Relaxed structures: In0.5Al0.1875Ga0.3125As/In0.75Al0.25P on InP(001)

Each layer is strained to the substrate's lattice, and an alloy is one quasirandom cell.

A superlattice of the two layers (Al9As24Ga6In33P24), relaxed in r2SCAN:
96
Lattice="8.3226 0 0 0 8.3226 0 0 0 34.5102" pbc="T T T"
Ga 4.172 4.185 0.749
In 8.302 8.3 0.743
In 8.306 4.182 0.795
In 4.174 8.306 0.789
As 2.197 4.167 2.181
As 2.064 0.004 2.291
As 6.12 4.258 2.251
As 6.251 8.226 2.363
Al 6.207 6.207 3.744
In 2.124 2.123 3.786
In 6.207 2.117 3.767
In 2.12 6.21 3.788
As 8.207 6.131 5.161
As 8.321 2.188 5.283
As 4.283 6.244 5.275
As 4.172 2.077 5.394
Ga 4.198 4.193 6.672
Ga 8.285 4.196 6.66
Ga 4.204 8.289 6.683
In 8.288 8.287 6.666
As 2.078 4.272 7.962
As 6.243 4.171 8.074
As 2.189 8.218 8.066
As 6.138 0.004 8.179
In 2.114 2.117 9.462
Ga 6.207 2.121 9.47
Al 2.117 6.212 9.454
Al 6.215 6.218 9.466
As 0.004 6.255 10.726
As 4.168 6.128 10.84
As 8.214 2.068 10.852
As 4.271 2.189 10.963
In 8.284 4.201 12.334
In 4.202 8.282 12.346
Ga 4.207 4.201 12.364
In 8.274 8.28 12.382
As 2.174 4.164 13.724
As 2.094 0.001 13.856
As 6.155 4.281 13.863
As 6.218 8.207 13.995
In 2.123 2.127 15.346
In 6.209 2.123 15.36
In 2.117 6.198 15.351
Al 6.206 6.201 15.391
As 8.234 6.21 16.764
As 0.011 2.097 16.857
As 4.252 6.123 16.871
As 4.159 2.19 16.963
In 4.169 8.293 18.333
Al 4.172 4.182 18.377
In 8.314 4.183 18.398
In 8.313 8.29 18.351
P 2.202 4.194 19.723
P 6.121 4.169 19.737
P 2.096 8.288 19.787
P 6.226 8.312 19.799
In 2.145 2.092 21.182
In 6.178 2.092 21.21
In 6.181 6.227 21.237
In 2.147 6.227 21.275
P 0.005 2.088 22.547
P 8.307 6.234 22.615
P 4.155 2.077 22.763
P 4.187 6.242 22.828
Al 4.176 0.023 24.036
In 8.297 0.026 24.024
Al 4.177 4.136 24.028
In 8.298 4.135 24.021
P 2.189 0.001 25.327
P 2.181 4.157 25.303
P 6.122 0.105 25.418
P 6.134 4.054 25.394
In 2.136 2.092 26.768
Al 6.186 2.094 26.764
In 2.14 6.228 26.764
In 6.184 6.228 26.763
P 8.219 2.069 28.03
P 0.001 6.255 28.13
P 4.267 2.179 28.193
P 4.161 6.145 28.295
In 8.305 4.134 29.522
In 4.177 0.028 29.587
In 8.303 0.029 29.568
Al 4.179 4.136 29.568
P 2.175 4.123 30.871
P 6.147 4.153 30.902
P 2.084 0.03 31.013
P 6.236 0.006 31.046
In 6.21 2.127 32.433
In 2.116 6.195 32.37
In 6.21 6.195 32.413
In 2.115 2.124 32.457
P 0.01 6.216 33.797
P 8.309 2.103 33.854
P 4.152 6.146 33.906
P 4.178 2.18 33.962
